Relaxed crystal structures

Pt3Cu7 (C2/m), relaxed in r2SCAN:
{"group": "C2/m", "cell": {"a": 13.352, "b": 3.753, "c": 5.209, "beta": 103.35}, "sites": [["Pt", "2a", 0, 0, 0], ["Pt", "4i", 0.1964, 0, 0.6079], ["Cu", "2c", 0, 0, 0.5], ["Cu", "4i", 0.1997, 0, 0.101], ["Cu", "4i", 0.4007, 0, 0.1947], ["Cu", "4i", 0.4015, 0, 0.6961]]}

Ti7Pt3 (C2/m), relaxed in r2SCAN:
{"group": "C2/m", "cell": {"a": 14.342, "b": 4.245, "c": 5.461, "beta": 104.57}, "sites": [["Ti", "2a", 0, 0, 0], ["Ti", "4i", 0.1972, 0, 0.6348], ["Ti", "4i", 0.396, 0, 0.128], ["Ti", "4i", 0.4033, 0, 0.633], ["Pt", "2c", 0, 0, 0.5], ["Pt", "4i", 0.2096, 0, 0.1548]]}

Rh7Pt3 (C2/m), relaxed in r2SCAN:
{"group": "C2/m", "cell": {"a": 13.859, "b": 3.841, "c": 5.435, "beta": 101.33}, "sites": [["Rh", "2a", 0, 0, 0], ["Rh", "4i", 0.2004, 0, 0.5987], ["Rh", "4i", 0.3997, 0, 0.6987], ["Rh", "4i", 0.4014, 0, 0.2007], ["Pt", "2c", 0, 0, 0.5], ["Pt", "4i", 0.1985, 0, 0.101]]}

Pt3In7 (Im-3m), relaxed in r2SCAN:
{"group": "Im-3m", "cell": {"a": 9.506}, "sites": [["Pt", "12e", 0.3452, 0, 0], ["In", "12d", 0.25, 0, 0.5], ["In", "16f", 0.1627, 0.1627, 0.1627]]}

Pt3In7 (Im-3m), relaxed in PBEsol:
{"group": "Im-3m", "cell": {"a": 9.447}, "sites": [["Pt", "12e", 0.3458, 0, 0], ["In", "12d", 0.25, 0, 0.5], ["In", "16f", 0.1628, 0.1628, 0.1628]]}

Pt3Ga7 (Im-3m), relaxed in r2SCAN:
{"group": "Im-3m", "cell": {"a": 8.795}, "sites": [["Pt", "12e", 0.3409, 0, 0], ["Ga", "12d", 0.25, 0, 0.5], ["Ga", "16f", 0.1646, 0.1646, 0.1646]]}

Pr7Pt3 (P63mc), relaxed in r2SCAN:
{"group": "P6_3mc", "cell": {"a": 10.242, "c": 6.528}, "sites": [["Pr", "2b", "1/3", "2/3", 0], ["Pr", "6c", 0.1267, 0.8733, 0.2137], ["Pr", "6c", 0.463, 0.537, 0.5196], ["Pt", "6c", 0.189, 0.811, 0.7676]]}

Lu7Pt3 (P63mc), relaxed in r2SCAN:
{"group": "P6_3mc", "cell": {"a": 9.643, "c": 6.167}, "sites": [["Lu", "2b", "1/3", "2/3", 0], ["Lu", "6c", 0.1267, 0.8733, 0.1824], ["Lu", "6c", 0.4604, 0.5396, 0.4941], ["Pt", "6c", 0.1902, 0.8098, 0.7604]]}
